Relaxed structures: Fm-3m Cu(110) on Pmn21 Cu3AsS4(010)

10 cells of Cu(110) on 2 of Cu3AsS4(010), with [001] along [100]; the film is strained by +2.8% and −3.2% in the plane and −0.4% along its normal. The learned potential PET-MAD placed the film on the substrate, for up to three pairs of terminations. DFT then relaxed up to 6 Å on each side of the interface, with the rest of the substrate held and the rest of the film rigid, and the same atoms of each slab alone.

The interface (As16Cu148S64), relaxed in r2SCAN+rVV10:
228
Lattice="0 7.3351 0 -12.2147 0 0 0 0 50.4" pbc="T T F"
S -11.546 1.859 7.055
S -5.438 1.859 7.055
S -11.544 5.47 7.057
S -5.437 5.47 7.057
Cu -9.489 1.772 7.773
Cu -3.382 1.772 7.773
Cu -9.488 5.554 7.773
Cu -3.381 5.554 7.773
S -8.39 3.664 8.032
S -2.282 3.664 8.032
As -6.136 3.664 8.138
As -0.029 3.664 8.138
Cu -12.137 7.332 8.265
Cu -6.029 7.332 8.265
S -8.333 7.331 8.371
S -2.226 7.331 8.371
Cu -9.183 3.666 10.207
Cu -3.075 3.666 10.207
S -11.462 3.672 10.259
S -5.355 3.672 10.259
S -11.416 7.334 10.436
S -5.309 7.334 10.436
As -9.173 7.333 10.451
As -3.065 7.333 10.451
S -8.408 1.86 11.443
Cu -6.151 1.872 11.376
S -2.3 1.86 11.443
Cu -0.043 1.872 11.376
S -8.411 5.471 11.443
Cu -6.153 5.469 11.381
S -2.304 5.471 11.443
Cu -0.045 5.469 11.381
S -11.461 1.839 13.508
S -5.354 1.839 13.508
S -11.461 5.497 13.508
S -5.354 5.497 13.508
Cu -9.205 1.821 13.567
Cu -3.098 1.821 13.567
Cu -9.205 5.515 13.567
Cu -3.098 5.515 13.567
As -12.213 3.668 14.578
S -8.344 3.668 14.551
As -6.106 3.668 14.578
S -2.236 3.668 14.551
S -8.382 0 14.659
Cu -6.113 0 14.652
S -2.275 0 14.659
Cu -0.006 0 14.652
As -9.159 0 16.749
As -3.052 0 16.749
S -11.436 3.668 16.668
Cu -9.167 3.668 16.674
S -5.329 3.668 16.668
Cu -3.06 3.668 16.674
S -11.397 0 16.776
S -5.29 0 16.776
S -8.408 1.829 17.819
Cu -6.151 1.847 17.76
S -2.3 1.829 17.819
Cu -0.044 1.847 17.76
S -8.408 5.506 17.819
Cu -6.151 5.488 17.76
S -2.3 5.506 17.819
Cu -0.044 5.488 17.76
S -11.461 1.839 19.891
Cu -9.205 1.821 19.95
S -5.354 1.839 19.891
Cu -3.098 1.821 19.95
S -11.461 5.497 19.891
Cu -9.205 5.515 19.95
S -5.354 5.497 19.891
Cu -3.098 5.515 19.95
S -8.344 3.668 20.933
S -2.236 3.668 20.933
S -8.382 0 21.042
Cu -6.113 0 21.035
S -2.275 0 21.042
Cu -0.006 0 21.035
As -12.213 3.668 20.96
As -6.106 3.668 20.96
As -9.159 0 23.132
As -3.052 0 23.132
S -11.436 3.668 23.05
Cu -9.167 3.668 23.057
S -5.329 3.668 23.05
Cu -3.06 3.668 23.057
S -11.397 0 23.159
S -5.29 0 23.159
Cu -6.151 1.847 24.142
Cu -0.044 1.847 24.142
Cu -6.151 5.488 24.142
Cu -0.044 5.488 24.142
S -8.408 1.829 24.202
S -2.3 1.829 24.202
S -8.408 5.506 24.202
S -2.3 5.506 24.202
S -5.348 5.417 26.228
S -11.476 5.452 26.216
S -11.495 1.9 26.305
Cu -9.254 1.879 26.321
S -5.408 1.854 26.307
Cu -3.164 1.98 26.311
Cu -9.231 5.508 26.301
Cu -3.088 5.439 26.362
S -2.278 0.077 27.194
S -8.349 0.041 27.27
S -8.315 3.667 27.289
Cu -0.017 7.323 27.291
Cu -6.079 7.261 27.379
S -2.187 3.638 27.487
As -6.02 3.677 27.535
As -12.112 3.723 27.554
As -2.749 6.555 29.149
As -9.051 6.677 29.238
S -11.303 6.849 29.319
Cu -8.915 4.231 29.36
S -5.022 6.794 29.423
Cu -2.45 3.201 29.728
Cu -11.383 4.706 29.931
S -4.624 3.04 30.221
S -10.398 2.744 30.356
S -1.955 0.989 30.676
Cu -11.938 1.065 30.838
Cu -5.441 1.072 30.944
Cu -5.384 5.029 30.86
S -1.119 4.669 31.146
S -7.744 1.03 31.295
S -7.666 4.746 31.281
Cu -9.02 2.867 32.228
Cu -1.686 6.629 32.237
Cu -1.693 2.805 32.265
Cu -6.555 2.921 32.315
Cu -11.432 2.987 32.342
Cu -11.408 6.461 32.253
Cu -9.005 6.547 32.293
Cu -4.123 6.627 32.331
Cu -4.133 2.939 32.363
Cu -6.549 6.62 32.36
Cu -10.264 1.033 33.476
Cu -0.437 1.05 33.499
Cu -2.9 1.077 33.547
Cu -0.487 4.743 33.506
Cu -2.917 4.77 33.522
Cu -7.804 1.092 33.617
Cu -5.34 1.103 33.576
Cu -10.218 4.742 33.575
Cu -7.793 4.72 33.608
Cu -5.337 4.777 33.55
Cu -11.459 6.564 34.743
Cu -11.465 2.9 34.78
Cu -9.036 2.888 34.786
Cu -6.56 2.922 34.828
Cu -4.114 2.927 34.785
Cu -1.689 2.9 34.756
Cu -9.02 6.579 34.805
Cu -6.576 6.579 34.838
Cu -4.129 6.589 34.78
Cu -1.685 6.582 34.766
Cu -10.239 1.069 36.027
Cu -0.465 1.072 36.035
Cu -2.905 4.746 36.042
Cu -0.464 4.74 36.015
Cu -7.796 1.082 36.071
Cu -5.351 1.081 36.06
Cu -2.913 1.076 36.055
Cu -10.239 4.736 36.061
Cu -7.806 4.74 36.065
Cu -5.35 4.747 36.058
Cu -11.458 2.903 37.296
Cu -9.022 2.907 37.309
Cu -6.575 2.913 37.32
Cu -4.132 2.914 37.302
Cu -1.682 2.914 37.28
Cu -11.463 6.577 37.28
Cu -9.023 6.579 37.314
Cu -6.572 6.579 37.323
Cu -4.128 6.577 37.297
Cu -1.688 6.577 37.294
Cu -10.238 1.077 38.568
Cu -7.795 1.077 38.568
Cu -5.352 1.077 38.568
Cu -2.909 1.077 38.568
Cu -0.467 1.077 38.568
Cu -10.238 4.745 38.568
Cu -7.795 4.745 38.568
Cu -5.352 4.745 38.568
Cu -2.909 4.745 38.568
Cu -0.467 4.745 38.568
Cu -11.458 2.911 39.802
Cu -9.015 2.911 39.802
Cu -6.572 2.911 39.802
Cu -4.129 2.911 39.802
Cu -1.686 2.911 39.802
Cu -11.458 6.578 39.802
Cu -9.015 6.578 39.802
Cu -6.572 6.578 39.802
Cu -4.129 6.578 39.802
Cu -1.686 6.578 39.802
Cu -10.232 1.077 41.028
Cu -7.789 1.077 41.028
Cu -5.346 1.077 41.028
Cu -2.903 1.077 41.028
Cu -0.46 1.077 41.028
Cu -10.232 4.745 41.028
Cu -7.789 4.745 41.028
Cu -5.346 4.745 41.028
Cu -2.903 4.745 41.028
Cu -0.46 4.745 41.028
Cu -11.454 2.909 42.327
Cu -9.011 2.909 42.327
Cu -6.568 2.909 42.327
Cu -4.125 2.909 42.327
Cu -1.682 2.909 42.327
Cu -11.454 6.577 42.327
Cu -9.011 6.577 42.327
Cu -6.568 6.577 42.327
Cu -4.125 6.577 42.327
Cu -1.682 6.577 42.327
Cu -10.233 1.075 43.446
Cu -7.79 1.075 43.446
Cu -5.347 1.075 43.446
Cu -2.904 1.075 43.446
Cu -0.461 1.075 43.446
Cu -10.233 4.743 43.446
Cu -7.79 4.743 43.446
Cu -5.347 4.743 43.446
Cu -2.904 4.743 43.446
Cu -0.461 4.743 43.446

The strained slab of Fm-3m Cu(110) alone (Cu100), relaxed in r2SCAN+rVV10:
100
Lattice="0 7.3351 0 -12.2147 0 0 0 0 24" pbc="T T F"
Cu -11.463 2.908 6.437
Cu -9.02 2.908 6.437
Cu -6.577 2.908 6.437
Cu -4.134 2.908 6.437
Cu -1.691 2.908 6.437
Cu -11.463 6.575 6.437
Cu -9.02 6.575 6.437
Cu -6.577 6.575 6.437
Cu -4.134 6.575 6.437
Cu -1.691 6.575 6.437
Cu -10.241 1.074 7.55
Cu -7.798 1.074 7.55
Cu -5.355 1.074 7.55
Cu -2.913 1.074 7.55
Cu -0.47 1.074 7.55
Cu -10.241 4.742 7.55
Cu -7.798 4.742 7.55
Cu -5.355 4.742 7.55
Cu -2.913 4.742 7.55
Cu -0.47 4.742 7.55
Cu -11.463 2.908 8.857
Cu -9.021 2.908 8.857
Cu -6.578 2.908 8.857
Cu -4.135 2.908 8.857
Cu -1.692 2.908 8.857
Cu -11.463 6.576 8.857
Cu -9.021 6.576 8.857
Cu -6.578 6.576 8.857
Cu -4.135 6.576 8.857
Cu -1.692 6.576 8.857
Cu -10.243 1.074 10.096
Cu -7.8 1.074 10.096
Cu -5.357 1.074 10.096
Cu -2.914 1.074 10.096
Cu -0.471 1.074 10.096
Cu -10.243 4.742 10.096
Cu -7.8 4.742 10.096
Cu -5.357 4.742 10.096
Cu -2.914 4.742 10.096
Cu -0.471 4.742 10.096
Cu -11.466 2.908 11.361
Cu -9.023 2.908 11.361
Cu -6.58 2.908 11.361
Cu -4.137 2.908 11.361
Cu -1.694 2.908 11.361
Cu -11.466 6.576 11.361
Cu -9.023 6.576 11.361
Cu -6.58 6.576 11.361
Cu -4.137 6.576 11.361
Cu -1.694 6.576 11.361
Cu -10.245 1.074 12.62
Cu -7.802 1.074 12.62
Cu -5.359 1.074 12.62
Cu -2.916 1.074 12.62
Cu -0.473 1.074 12.62
Cu -10.245 4.742 12.62
Cu -7.802 4.742 12.62
Cu -5.359 4.742 12.62
Cu -2.916 4.742 12.62
Cu -0.473 4.742 12.62
Cu -11.464 2.908 13.854
Cu -9.021 2.908 13.854
Cu -6.578 2.908 13.854
Cu -4.135 2.908 13.854
Cu -1.692 2.908 13.854
Cu -11.464 6.576 13.854
Cu -9.021 6.576 13.854
Cu -6.578 6.576 13.854
Cu -4.135 6.576 13.854
Cu -1.692 6.576 13.854
Cu -10.238 1.075 15.079
Cu -7.795 1.075 15.079
Cu -5.352 1.075 15.079
Cu -2.909 1.075 15.079
Cu -0.467 1.075 15.079
Cu -10.238 4.742 15.079
Cu -7.795 4.742 15.079
Cu -5.352 4.742 15.079
Cu -2.909 4.742 15.079
Cu -0.467 4.742 15.079
Cu -11.46 2.907 16.379
Cu -9.017 2.907 16.379
Cu -6.574 2.907 16.379
Cu -4.131 2.907 16.379
Cu -1.688 2.907 16.379
Cu -11.46 6.574 16.379
Cu -9.017 6.574 16.379
Cu -6.574 6.574 16.379
Cu -4.131 6.574 16.379
Cu -1.688 6.574 16.379
Cu -10.239 1.073 17.498
Cu -7.796 1.073 17.498
Cu -5.353 1.073 17.498
Cu -2.91 1.073 17.498
Cu -0.467 1.073 17.498
Cu -10.239 4.74 17.498
Cu -7.796 4.74 17.498
Cu -5.353 4.74 17.498
Cu -2.91 4.74 17.498
Cu -0.467 4.74 17.498
